Relaxed structures: Pnma NiSi(011) on P21/c Ba3P14(10-1)

4 cells of NiSi(011) on 1 of Ba3P14(10-1), with [100] along [101]; the film is strained by +0.2% and −2.3% in the plane and +1.3% along its normal. The learned potential PET-MAD placed the film on the substrate, for up to three pairs of terminations. DFT then relaxed up to 6 Å on each side of the interface, with the rest of the substrate held and the rest of the film rigid, and the same atoms of each slab alone.

The interface (18 Ba, 80 Ni, 84 P and 80 Si atoms), relaxed in r2SCAN+rVV10:
262
Lattice="9.9856 0 0 0 12.9938 0 0 0 50.4" pbc="T T F"
P 2.057 5.456 7.465
P 2.893 3.464 7.842
Ba 9.083 4.778 8.681
P 4.709 3.881 8.995
P 1.548 2.726 9.428
P 2.101 6.174 9.48
P 8.724 8.335 9.66
P 6.652 7.504 9.877
Ba 9.952 12.915 10.443
P 3.833 5.172 10.461
P 6.986 0.926 10.693
P 1.699 4.38 10.842
P 8.809 9.999 11.013
P 8.324 6.595 11.073
P 7.95 2.837 11.187
P 5.655 8.833 11.238
Ba 3.966 2.028 11.626
Ba 1.326 8.31 12.171
P 9.695 2.355 12.442
P 7.355 9.344 12.509
P 6.946 0.127 12.705
P 6.575 3.608 12.692
P 3.654 11.075 12.828
P 8.287 7.406 13.046
P 1.539 11.881 13.108
Ba 5.137 6.483 13.401
P 8.663 1.059 13.83
P 1.961 5.659 14.017
P 6.588 1.924 14.054
P 3.248 12.886 14.125
P 3.723 9.429 14.254
P 2.86 3.7 14.394
P 0.599 10.601 14.543
Ba 8.867 4.537 14.811
Ba 6.343 11.034 15.364
P 4.625 4.104 15.633
P 2.364 10.197 15.782
P 1.502 2.932 15.921
P 1.977 6.389 16.05
P 8.623 8.421 16.122
P 3.27 12.167 16.151
P 6.502 7.6 16.372
Ba 0.103 0 16.722
P 3.689 5.394 17.071
P 6.922 0.827 17.293
P 1.569 4.573 17.322
P 8.215 6.605 17.393
P 8.69 10.062 17.522
P 7.827 2.797 17.662
P 5.566 8.889 17.811
Ba 3.849 1.96 18.08
Ba 1.324 8.457 18.632
P 9.592 2.392 18.901
P 7.332 9.294 19.05
P 6.469 3.565 19.19
P 6.944 0.108 19.318
P 8.237 7.324 19.419
P 3.604 11.07 19.39
P 1.484 11.891 19.64
Ba 5.07 6.497 19.99
P 8.657 1.103 20.339
P 6.536 1.924 20.59
P 1.903 5.67 20.561
P 3.196 12.886 20.662
P 3.671 9.429 20.79
P 2.809 3.7 20.93
P 0.548 10.601 21.079
Ba 8.816 4.537 21.348
Ba 6.292 11.034 21.9
P 4.574 4.104 22.169
P 2.313 10.197 22.318
P 1.45 2.932 22.458
P 1.966 6.378 22.611
P 8.826 8.17 22.551
P 3.213 12.179 22.687
P 6.805 7.211 22.754
Ba 0.03 0.029 23.269
P 3.674 5.38 23.649
P 8.689 9.967 23.773
P 1.543 4.568 23.889
P 5.558 8.487 23.965
P 8.465 6.473 24.051
P 6.874 0.711 24.16
Ba 3.88 1.999 24.518
P 7.765 2.726 24.524
Ba 1.28 8.449 25.109
P 7.195 9.215 25.148
P 9.632 2.304 25.608
P 3.811 10.957 25.683
P 8.212 7.437 25.96
P 1.759 11.951 25.96
P 6.461 3.418 26.153
P 7.036 12.931 26.159
Ba 5.343 6.365 26.781
P 3.584 12.812 26.873
P 3.901 9.234 27.005
P 8.89 0.954 27.098
P 6.846 1.76 27.471
P 0.76 10.707 27.469
Ba 7.692 10.311 27.914
P 2.493 9.826 28.557
P 3.364 11.978 28.889
Si 1.111 1.64 29.63
Si 1.107 8.1 29.622
Si 6.09 1.597 29.699
Si 0.275 4.832 29.699
Si 5.277 4.803 29.69
Si 6.094 8.052 29.689
Si 0.35 11.321 29.767
Si 5.306 11.325 29.872
Ni 4.421 2.886 30.536
Ni 9.431 2.879 30.543
Ni 1.965 6.148 30.472
Ni 2.017 12.672 30.473
Ni 6.952 6.092 30.558
Ni 9.466 9.36 30.596
Ni 6.957 12.621 30.568
Ni 9.535 0.235 30.744
Ni 1.889 3.525 30.728
Ni 9.516 6.743 30.739
Ni 4.512 6.752 30.743
Ni 4.451 9.354 30.662
Ni 4.487 0.302 30.777
Ni 6.872 3.485 30.804
Ni 1.964 10.028 30.823
Ni 6.883 9.965 30.895
Si 7.857 1.542 31.48
Si 3.548 4.828 31.505
Si 8.555 4.808 31.53
Si 2.826 8.014 31.534
Si 7.838 8.019 31.515
Si 8.559 11.303 31.534
Si 2.82 1.622 31.555
Si 3.593 11.348 31.688
Si 0.414 3.235 32.52
Si 5.349 3.251 32.545
Si 1.026 6.456 32.508
Si 6.001 6.475 32.531
Si 1.062 12.99 32.531
Si 0.4 9.735 32.585
Si 5.371 9.717 32.648
Si 6.005 12.985 32.567
Ni 4.397 1.322 33.348
Ni 9.407 1.319 33.327
Ni 6.996 4.561 33.346
Ni 9.409 7.812 33.332
Ni 7.004 11.073 33.346
Ni 2.012 4.556 33.352
Ni 4.394 7.792 33.363
Ni 2.01 11.056 33.379
Ni 6.913 1.884 33.621
Ni 1.916 1.87 33.696
Ni 4.484 5.117 33.682
Ni 9.49 5.112 33.676
Ni 1.914 8.345 33.687
Ni 6.93 8.358 33.679
Ni 9.495 11.636 33.651
Ni 4.497 11.614 33.766
Si 3.557 3.192 34.489
Si 8.555 3.186 34.465
Si 2.843 6.425 34.483
Si 7.858 6.432 34.472
Si 3.547 9.66 34.503
Si 8.556 9.7 34.477
Si 2.849 12.948 34.496
Si 7.854 12.961 34.478
Si 0.361 1.516 35.44
Si 5.354 1.516 35.44
Si 1.059 4.766 35.441
Si 6.052 4.766 35.441
Si 0.361 8.013 35.44
Si 5.354 8.013 35.44
Si 1.059 11.263 35.441
Si 6.052 11.263 35.441
Ni 2.005 2.836 36.24
Ni 6.998 2.836 36.24
Ni 4.407 6.083 36.242
Ni 9.399 6.083 36.242
Ni 2.005 9.333 36.24
Ni 6.998 9.333 36.24
Ni 4.407 12.58 36.242
Ni 9.399 12.58 36.242
Ni 1.912 0.144 36.585
Ni 6.905 0.144 36.585
Ni 4.502 3.389 36.583
Ni 9.495 3.389 36.583
Ni 1.912 6.641 36.585
Ni 6.905 6.641 36.585
Ni 4.502 9.886 36.583
Ni 9.495 9.886 36.583
Si 3.559 1.46 37.384
Si 8.552 1.46 37.384
Si 2.855 4.707 37.385
Si 7.848 4.707 37.385
Si 3.559 7.957 37.384
Si 8.552 7.957 37.384
Si 2.855 11.204 37.385
Si 7.848 11.204 37.385
Si 1.058 3.046 38.323
Si 6.051 3.046 38.323
Si 0.361 6.294 38.323
Si 5.354 6.294 38.323
Si 1.058 9.543 38.323
Si 6.051 9.543 38.323
Si 0.361 12.791 38.323
Si 5.354 12.791 38.323
Ni 1.994 1.12 39.122
Ni 6.987 1.12 39.122
Ni 4.418 4.368 39.121
Ni 9.411 4.368 39.121
Ni 1.994 7.617 39.122
Ni 6.987 7.617 39.122
Ni 4.418 10.865 39.121
Ni 9.411 10.865 39.121
Ni 4.511 1.674 39.45
Ni 9.503 1.674 39.45
Ni 4.511 8.171 39.45
Ni 9.503 8.171 39.45
Ni 1.903 4.924 39.451
Ni 6.896 4.924 39.451
Ni 1.903 11.421 39.451
Ni 6.896 11.421 39.451
Si 2.876 2.998 40.233
Si 7.868 2.998 40.233
Si 3.537 6.247 40.232
Si 8.53 6.247 40.232
Si 2.876 9.495 40.233
Si 7.868 9.495 40.233
Si 3.537 12.744 40.232
Si 8.53 12.744 40.232
Si 1.052 1.44 41.26
Si 6.045 1.44 41.26
Si 0.367 4.686 41.26
Si 5.36 4.686 41.26
Si 1.052 7.937 41.26
Si 6.045 7.937 41.26
Si 0.367 11.183 41.26
Si 5.36 11.183 41.26
Ni 4.385 2.751 41.992
Ni 9.377 2.751 41.992
Ni 2.026 5.999 41.994
Ni 7.019 5.999 41.994
Ni 4.385 9.248 41.992
Ni 9.377 9.248 41.992
Ni 2.026 12.496 41.994
Ni 7.019 12.496 41.994
Ni 4.471 0.123 42.241
Ni 9.463 0.123 42.241
Ni 1.942 3.373 42.244
Ni 6.935 3.373 42.244
Ni 4.471 6.62 42.241
Ni 9.463 6.62 42.241
Ni 1.942 9.87 42.244
Ni 6.935 9.87 42.244
Si 2.795 1.418 42.984
Si 7.788 1.418 42.984
Si 3.618 4.667 42.989
Si 8.611 4.667 42.989
Si 2.795 7.915 42.984
Si 7.788 7.915 42.984
Si 3.618 11.164 42.989
Si 8.611 11.164 42.989

The slab of P21/c Ba3P14(10-1) alone (18 Ba and 84 P atoms), relaxed in r2SCAN+rVV10:
102
Lattice="9.9856 0 0 0 12.9938 0 0 0 35.84" pbc="T T F"
P 2.057 5.456 7.031
P 2.893 3.464 7.408
Ba 9.083 4.778 8.247
P 4.709 3.881 8.561
P 1.548 2.726 8.993
P 2.101 6.174 9.046
P 8.724 8.335 9.226
P 6.652 7.504 9.443
P 3.833 5.172 10.027
Ba 9.952 12.915 10.009
P 6.986 0.926 10.259
P 1.699 4.38 10.408
P 8.324 6.595 10.639
P 8.809 9.999 10.58
P 7.95 2.837 10.753
P 5.655 8.833 10.804
Ba 3.966 2.028 11.192
Ba 1.326 8.31 11.737
P 9.695 2.355 12.008
P 7.355 9.344 12.075
P 6.946 0.127 12.271
P 6.575 3.608 12.258
P 3.654 11.075 12.394
P 8.287 7.406 12.612
P 1.539 11.881 12.674
Ba 5.137 6.483 12.967
P 8.663 1.059 13.396
P 6.588 1.924 13.62
P 1.961 5.659 13.583
P 3.248 12.886 13.691
P 3.723 9.429 13.82
P 2.86 3.7 13.96
P 0.599 10.601 14.109
Ba 8.867 4.537 14.377
Ba 6.343 11.034 14.93
P 4.625 4.104 15.199
P 2.364 10.197 15.348
P 1.502 2.932 15.488
P 1.977 6.389 15.616
P 8.623 8.421 15.688
P 3.27 12.167 15.717
P 6.502 7.6 15.938
Ba 0.103 0 16.288
P 3.689 5.394 16.637
P 6.922 0.827 16.859
P 1.569 4.573 16.888
P 8.215 6.605 16.96
P 8.69 10.062 17.088
P 7.827 2.797 17.228
P 5.566 8.889 17.377
Ba 3.849 1.96 17.646
Ba 1.324 8.457 18.198
P 9.592 2.392 18.467
P 7.332 9.294 18.616
P 6.469 3.565 18.756
P 6.944 0.108 18.884
P 8.237 7.324 18.985
P 3.604 11.07 18.956
P 1.484 11.891 19.206
Ba 5.07 6.497 19.556
P 8.657 1.103 19.906
P 1.903 5.67 20.127
P 6.536 1.924 20.156
P 3.196 12.886 20.228
P 3.671 9.429 20.356
P 2.809 3.7 20.496
P 0.548 10.601 20.645
Ba 8.816 4.537 20.914
Ba 6.292 11.034 21.466
P 4.574 4.104 21.735
P 2.313 10.197 21.884
P 1.45 2.932 22.024
P 1.923 6.396 22.158
P 8.623 8.37 22.236
P 3.213 12.158 22.255
P 6.538 7.504 22.465
Ba 0.037 0 22.904
P 6.874 0.915 23.244
P 3.637 5.393 23.168
P 1.526 4.573 23.448
P 8.617 10.091 23.549
P 8.248 6.598 23.605
P 7.784 2.871 23.779
P 5.51 8.835 23.82
Ba 3.876 1.799 24.121
Ba 1.222 8.532 24.674
P 9.497 2.385 25.035
P 7.252 9.336 25.074
P 6.875 0.077 25.206
P 6.347 3.506 25.315
P 3.502 10.859 25.434
P 8.192 7.427 25.608
Ba 5.223 6.442 25.844
P 1.355 11.679 25.836
P 8.55 1.022 26.397
P 6.467 1.823 26.642
P 3.079 12.682 26.802
P 3.628 9.221 26.869
P 0.489 10.388 27.306
Ba 6.068 11.257 27.571
P 2.296 9.973 28.463
P 3.143 11.954 28.817

The strained slab of Pnma NiSi(011) alone (80 Ni and 80 Si atoms), relaxed in r2SCAN+rVV10:
160
Lattice="9.9856 0 0 0 12.9938 0 0 0 26.88" pbc="T T F"
Si 1.137 1.573 6.789
Si 6.13 1.573 6.789
Si 0.301 4.821 6.789
Si 5.294 4.821 6.789
Si 1.137 8.069 6.789
Si 6.13 8.069 6.789
Si 0.301 11.318 6.789
Si 5.294 11.318 6.789
Ni 4.451 2.87 7.586
Ni 9.444 2.87 7.586
Ni 1.98 6.119 7.586
Ni 6.973 6.119 7.586
Ni 4.451 9.367 7.586
Ni 9.444 9.367 7.586
Ni 1.98 12.616 7.586
Ni 6.973 12.616 7.586
Ni 4.529 0.25 7.814
Ni 9.522 0.25 7.814
Ni 1.902 3.498 7.813
Ni 6.895 3.498 7.813
Ni 4.529 6.747 7.814
Ni 9.522 6.747 7.814
Ni 1.902 9.995 7.813
Ni 6.895 9.995 7.813
Si 2.865 1.562 8.571
Si 7.858 1.562 8.571
Si 3.566 4.81 8.571
Si 8.559 4.81 8.571
Si 2.865 8.059 8.571
Si 7.858 8.059 8.571
Si 3.566 11.307 8.571
Si 8.559 11.307 8.571
Si 0.399 3.243 9.58
Si 5.391 3.243 9.58
Si 1.04 6.492 9.58
Si 6.033 6.492 9.58
Si 0.399 9.74 9.58
Si 5.391 9.74 9.58
Si 1.04 12.988 9.58
Si 6.033 12.988 9.58
Ni 4.415 1.321 10.378
Ni 9.407 1.321 10.378
Ni 2.017 4.57 10.379
Ni 7.01 4.57 10.379
Ni 4.415 7.818 10.378
Ni 9.407 7.818 10.378
Ni 2.017 11.067 10.379
Ni 7.01 11.067 10.379
Ni 1.931 1.878 10.715
Ni 6.924 1.878 10.715
Ni 4.5 5.127 10.715
Ni 9.493 5.127 10.715
Ni 1.931 8.375 10.715
Ni 6.924 8.375 10.715
Ni 4.5 11.624 10.715
Ni 9.493 11.624 10.715
Si 3.569 3.196 11.51
Si 8.562 3.196 11.51
Si 2.863 6.445 11.511
Si 7.856 6.445 11.511
Si 3.569 9.693 11.51
Si 8.562 9.693 11.51
Si 2.863 12.942 11.511
Si 7.856 12.942 11.511
Si 0.37 1.534 12.467
Si 5.363 1.534 12.467
Si 1.069 4.784 12.468
Si 6.061 4.784 12.468
Si 0.37 8.03 12.467
Si 5.363 8.03 12.467
Si 1.069 11.28 12.468
Si 6.061 11.28 12.468
Ni 2.015 2.854 13.268
Ni 7.008 2.854 13.268
Ni 4.416 6.101 13.269
Ni 9.409 6.101 13.269
Ni 2.015 9.351 13.268
Ni 7.008 9.351 13.268
Ni 4.416 12.598 13.269
Ni 9.409 12.598 13.269
Ni 1.921 0.161 13.613
Ni 6.914 0.161 13.613
Ni 4.511 3.407 13.61
Ni 9.504 3.407 13.61
Ni 1.921 6.658 13.613
Ni 6.914 6.658 13.613
Ni 4.511 9.904 13.61
Ni 9.504 9.904 13.61
Si 3.568 1.477 14.412
Si 8.561 1.477 14.412
Si 2.864 4.725 14.412
Si 7.857 4.725 14.412
Si 3.568 7.974 14.412
Si 8.561 7.974 14.412
Si 2.864 11.222 14.412
Si 7.857 11.222 14.412
Si 1.067 3.064 15.351
Si 6.06 3.064 15.351
Si 0.37 6.311 15.351
Si 5.363 6.311 15.351
Si 1.067 9.561 15.351
Si 6.06 9.561 15.351
Si 0.37 12.808 15.351
Si 5.363 12.808 15.351
Ni 2.004 1.138 16.149
Ni 6.997 1.138 16.149
Ni 4.427 4.386 16.149
Ni 9.42 4.386 16.149
Ni 2.004 7.635 16.149
Ni 6.997 7.635 16.149
Ni 4.427 10.883 16.149
Ni 9.42 10.883 16.149
Ni 4.52 1.692 16.477
Ni 9.513 1.692 16.477
Ni 1.912 4.942 16.479
Ni 6.905 4.942 16.479
Ni 4.52 8.189 16.477
Ni 9.513 8.189 16.477
Ni 1.912 11.438 16.479
Ni 6.905 11.438 16.479
Si 2.885 3.016 17.26
Si 7.878 3.016 17.26
Si 3.546 6.265 17.26
Si 8.539 6.265 17.26
Si 2.885 9.513 17.26
Si 7.878 9.513 17.26
Si 3.546 12.761 17.26
Si 8.539 12.761 17.26
Si 1.062 1.458 18.288
Si 6.055 1.458 18.288
Si 0.376 4.704 18.288
Si 5.369 4.704 18.288
Si 1.062 7.954 18.288
Si 6.055 7.954 18.288
Si 0.376 11.201 18.288
Si 5.369 11.201 18.288
Ni 4.394 2.769 19.02
Ni 9.387 2.769 19.02
Ni 2.035 6.017 19.022
Ni 7.028 6.017 19.022
Ni 4.394 9.266 19.02
Ni 9.387 9.266 19.02
Ni 2.035 12.514 19.022
Ni 7.028 12.514 19.022
Ni 4.48 0.141 19.268
Ni 9.473 0.141 19.268
Ni 1.951 3.391 19.271
Ni 6.944 3.391 19.271
Ni 4.48 6.638 19.268
Ni 9.473 6.638 19.268
Ni 1.951 9.888 19.271
Ni 6.944 9.888 19.271
Si 2.804 1.436 20.012
Si 7.797 1.436 20.012
Si 3.627 4.685 20.016
Si 8.62 4.685 20.016
Si 2.804 7.933 20.012
Si 7.797 7.933 20.012
Si 3.627 11.182 20.016
Si 8.62 11.182 20.016
